Relaxed structures: P-3m1 MgI2(0001) on Fddd RuGa2(001)

4 cells of MgI2(0001) on 3 of RuGa2(001), with [2-1-10] along [010]; the film is strained by −1.8% and −1.8% in the plane and +1.2% along its normal. The learned potential PET-MAD placed the film on the substrate, for up to three pairs of terminations. DFT then relaxed up to 6 Å on each side of the interface, with the rest of the substrate held and the rest of the film rigid, and the same atoms of each slab alone.

The interface (66 Ga, 24 I, 12 Mg and 33 Ru atoms), relaxed in r2SCAN+rVV10:
135
Lattice="7.0631 4.0816 0 -7.0696 4.0816 0 0 0 56" pbc="T T F"
Ga -1.219 3.422 6.879
Ga 3.492 3.422 6.879
Ga -3.503 4.741 6.882
Ga 1.208 4.741 6.882
Ga 5.919 4.741 6.882
Ga 1.133 7.504 6.879
Ru 1.173 2.041 7.104
Ru -1.186 6.122 7.104
Ru 3.525 6.122 7.104
Ga -4.717 2.746 9.153
Ga -0.007 2.746 9.153
Ga 4.704 2.746 9.153
Ru -2.362 4.079 9.236
Ru 2.349 4.079 9.236
Ru 7.06 4.079 9.236
Ga -4.723 5.417 9.153
Ga -0.012 5.417 9.153
Ga 4.699 5.417 9.153
Ga -0.023 1.357 11.341
Ga -2.335 2.723 11.34
Ga 2.375 2.723 11.34
Ga -2.381 5.439 11.341
Ga 2.329 5.439 11.341
Ga 0.017 6.804 11.34
Ru -4.715 4.082 11.376
Ru -0.004 4.082 11.376
Ru 4.707 4.082 11.376
Ga 1.195 0.69 13.51
Ru -1.179 2.041 13.51
Ru 3.532 2.041 13.51
Ga -3.553 3.391 13.51
Ga 1.157 3.391 13.51
Ga 5.868 3.391 13.51
Ga -1.164 4.772 13.51
Ga 3.547 4.772 13.51
Ru 1.173 6.122 13.51
Ga -1.161 0.691 15.677
Ru -3.535 2.041 15.677
Ru 1.176 2.041 15.677
Ga -1.198 3.391 15.677
Ga 3.513 3.391 15.677
Ga -3.519 4.772 15.677
Ga 1.192 4.772 15.677
Ru -1.183 6.122 15.677
Ga 1.154 7.473 15.677
Ru 0 0 17.844
Ga 2.337 1.35 17.844
Ga -4.695 2.731 17.844
Ga 0.016 2.731 17.844
Ga 4.726 2.731 17.844
Ru -2.359 4.082 17.844
Ru 2.352 4.082 17.844
Ga -0.022 5.432 17.844
Ga 4.689 5.432 17.844
Ga -0.019 1.35 20.011
Ga -2.34 2.731 20.011
Ga 2.371 2.731 20.011
Ru -4.714 4.082 20.011
Ru -0.003 4.082 20.011
Ru 4.708 4.082 20.011
Ga -2.377 5.432 20.011
Ga 2.334 5.432 20.011
Ga 0.012 6.813 20.011
Ga 1.195 0.69 22.178
Ru -1.179 2.041 22.178
Ru 3.532 2.041 22.178
Ga -3.553 3.391 22.178
Ga 1.157 3.391 22.178
Ga 5.868 3.391 22.178
Ga -1.164 4.772 22.178
Ga 3.547 4.772 22.178
Ru 1.173 6.122 22.178
Ga -1.17 0.693 24.345
Ru -3.532 2.041 24.337
Ru 1.176 2.041 24.337
Ga -1.195 3.395 24.34
Ga 3.522 3.389 24.345
Ga -3.522 4.768 24.339
Ga 1.197 4.771 24.343
Ru -1.185 6.123 24.337
Ga 1.148 7.474 24.343
Ga 2.341 1.369 26.506
Ga -4.694 2.715 26.506
Ga 0.012 2.712 26.507
Ru -2.359 4.082 26.485
Ru 2.368 4.082 26.494
Ru 7.047 4.082 26.494
Ga -0.024 5.45 26.506
Ga 4.688 5.44 26.535
Ga -2.343 6.807 26.536
Ru -4.72 4.084 28.581
Ru 0.002 4.08 28.58
Ga 0.005 1.334 28.731
Ga 2.349 2.747 28.73
Ga -2.358 2.767 28.74
Ru 4.708 4.084 28.677
Ga -2.361 5.398 28.741
Ga 2.338 5.418 28.732
Ga 0.006 6.828 28.733
I 4.691 4.105 31.921
I -2.388 4.107 32.147
I 1.165 2.058 32.156
I 1.163 6.16 32.16
Mg -1.195 2.062 33.782
Mg 2.344 4.108 33.785
Mg -1.199 6.153 33.783
Mg -4.729 4.109 33.853
I -0.044 0.027 35.493
I -3.53 2.042 35.49
I 3.535 2.093 35.491
I -0.016 4.108 35.5
I 1.155 2.07 39.047
I -2.38 4.11 39.047
I 4.687 4.11 39.047
I 1.152 6.151 39.047
Mg -1.2 2.071 40.737
Mg -4.735 4.112 40.737
Mg 2.332 4.112 40.737
Mg -1.203 6.152 40.737
I -0.021 0.029 42.427
I -3.555 2.07 42.427
I 3.511 2.07 42.427
I -0.024 4.111 42.427
I 1.152 2.065 45.953
I -2.383 4.106 45.953
I 4.683 4.106 45.953
I 1.149 6.147 45.953
Mg -1.204 2.065 47.635
Mg -4.739 4.106 47.635
Mg 2.327 4.106 47.635
Mg -1.207 6.147 47.635
I -0.023 0.024 49.315
I -3.558 2.065 49.315
I 3.508 2.065 49.315
I -0.027 4.106 49.315

The strained slab of P-3m1 MgI2(0001) alone (24 I and 12 Mg atoms), relaxed in r2SCAN+rVV10:
36
Lattice="7.0631 4.0816 0 -7.0696 4.0816 0 0 0 30.24" pbc="T T F"
I 1.145 2.077 6.539
I -2.389 4.118 6.539
I 4.677 4.118 6.539
I 1.142 6.159 6.539
Mg -1.209 2.078 8.221
Mg -4.744 4.119 8.221
Mg 2.322 4.119 8.221
Mg -1.213 6.16 8.221
I -0.03 0.037 9.906
I -3.565 2.077 9.906
I 3.501 2.077 9.906
I -0.034 4.118 9.906
I 1.146 2.08 13.433
I -2.389 4.12 13.433
I 4.677 4.12 13.433
I 1.143 6.161 13.433
Mg -1.209 2.081 15.123
Mg -4.744 4.122 15.123
Mg 2.322 4.122 15.123
Mg -1.212 6.163 15.123
I -0.03 0.039 16.813
I -3.565 2.08 16.813
I 3.502 2.08 16.813
I -0.033 4.121 16.813
I 1.142 2.075 20.339
I -2.392 4.116 20.339
I 4.674 4.116 20.339
I 1.139 6.157 20.339
Mg -1.213 2.075 22.022
Mg -4.748 4.116 22.022
Mg 2.318 4.116 22.022
Mg -1.217 6.157 22.022
I -0.033 0.034 23.701
I -3.567 2.075 23.701
I 3.499 2.075 23.701
I -0.036 4.116 23.701
